Relaxed structures: I41/amd TiO2(112) on Pnma CaTiO3(010)

1 cell of TiO2(112) on 1 of CaTiO3(010), with [1-10] along [001]; the film is strained by +0.2% and −0.3% in the plane and +0.2% along its normal. The learned potential PET-MAD placed the film on the substrate, for up to three pairs of terminations. DFT then relaxed up to 6 Å on each side of the interface, with the rest of the substrate held and the rest of the film rigid, and the same atoms of each slab alone.

The slab of Pnma CaTiO3(010) alone (10 Ca, 30 O and 10 Ti atoms), relaxed in r2SCAN+rVV10:
50
Lattice="5.3625 0 0 0 5.4441 0 0 0 30.72" pbc="T T F"
O 3.027 2.587 6.679
O 5.021 5.307 6.679
Ca 2.774 0.259 6.888
Ca 5.277 2.984 6.889
O 1.096 1.595 8.295
O 1.587 4.319 8.295
Ti 0.003 0.055 8.53
Ti 2.682 2.776 8.53
O 3.775 1.091 8.843
O 4.27 3.814 8.842
O 0.396 0.098 10.49
Ca 5.337 2.506 10.515
O 2.286 2.821 10.49
Ca 2.708 5.226 10.516
O 3.803 1.143 12.073
O 4.24 3.865 12.073
Ti 0 0 12.377
Ti 2.681 2.722 12.377
O 1.122 1.579 12.681
O 1.559 4.302 12.681
Ca 2.637 0.225 14.282
O 3.089 2.623 14.282
Ca 0.044 2.947 14.282
O 4.954 5.345 14.282
O 1.122 1.579 15.883
O 1.559 4.302 15.883
Ti 0 0 16.187
Ti 2.681 2.722 16.187
O 3.803 1.143 16.491
O 4.24 3.865 16.491
O 0.408 0.099 18.092
Ca 5.319 2.497 18.092
O 2.273 2.821 18.092
Ca 2.725 5.219 18.092
O 3.815 1.178 19.656
O 4.23 3.9 19.656
Ti 2.668 2.649 19.969
Ti 0.013 5.371 19.968
O 1.131 1.594 20.308
O 1.551 4.316 20.308
O 3.116 2.641 21.887
O 4.928 5.363 21.887
Ca 2.59 0.171 22.03
Ca 0.091 2.893 22.03
O 1.212 1.423 23.52
O 1.471 4.144 23.52
Ti 5.263 0.084 23.693
Ti 2.78 2.807 23.692
O 3.855 1.167 24.047
O 4.191 3.888 24.046

The slab of Pnma CaTiO3(010) alone (10 Ca, 30 O and 10 Ti atoms), relaxed in r2SCAN+rVV10:
50
Lattice="5.3625 0 0 0 5.4441 0 0 0 30.72" pbc="T T F"
O 3.849 1.16 6.682
O 4.197 3.883 6.679
Ti 5.262 0.09 7.038
Ti 2.783 2.813 7.038
O 1.206 1.425 7.203
O 1.479 4.148 7.205
Ca 2.592 0.178 8.707
Ca 0.092 2.899 8.707
O 3.115 2.633 8.844
O 4.931 5.353 8.843
O 1.131 1.59 10.419
O 1.552 4.312 10.42
Ti 2.668 2.653 10.759
Ti 0.013 5.375 10.76
O 3.813 1.172 11.062
O 4.233 3.894 11.063
O 0.408 0.099 12.629
Ca 5.319 2.497 12.629
O 2.273 2.821 12.629
Ca 2.725 5.219 12.629
O 3.803 1.143 14.23
O 4.24 3.865 14.23
Ti 0 0 14.534
Ti 2.681 2.722 14.534
O 1.122 1.579 14.838
O 1.559 4.302 14.838
Ca 2.637 0.225 16.439
O 3.089 2.623 16.439
Ca 0.044 2.947 16.439
O 4.954 5.345 16.439
O 1.122 1.579 18.04
O 1.559 4.302 18.04
Ti 0 0 18.344
Ti 2.681 2.722 18.344
O 3.803 1.143 18.648
O 4.24 3.865 18.648
O 0.398 0.098 20.241
Ca 5.332 2.499 20.204
O 2.282 2.82 20.241
Ca 2.712 5.221 20.204
O 3.769 1.089 21.877
O 4.273 3.812 21.877
Ti 0.002 0.059 22.192
Ti 2.68 2.781 22.192
O 1.086 1.609 22.43
O 1.594 4.331 22.43
Ca 2.769 0.272 23.837
Ca 5.274 2.995 23.838
O 3.03 2.586 24.047
O 5.012 5.309 24.047
